Relaxed crystal structures

Mg2PtF2 (P-3m1), relaxed in r2SCAN:
{"group": "P-3m1", "cell": {"a": 3.037, "c": 8.51}, "sites": [["Pt", "1a", 0, 0, 0], ["Mg", "2d", "1/3", "2/3", 0.2444], ["F", "2d", "1/3", "2/3", 0.6433]]}

Mg2BeF6 (P-31m), relaxed in r2SCAN:
{"group": "P-31m", "cell": {"a": 4.842, "c": 4.126}, "sites": [["Be", "1a", 0, 0, 0], ["Mg", "2d", "1/3", "2/3", 0.5], ["F", "6k", 0.3097, 0, 0.2426]]}
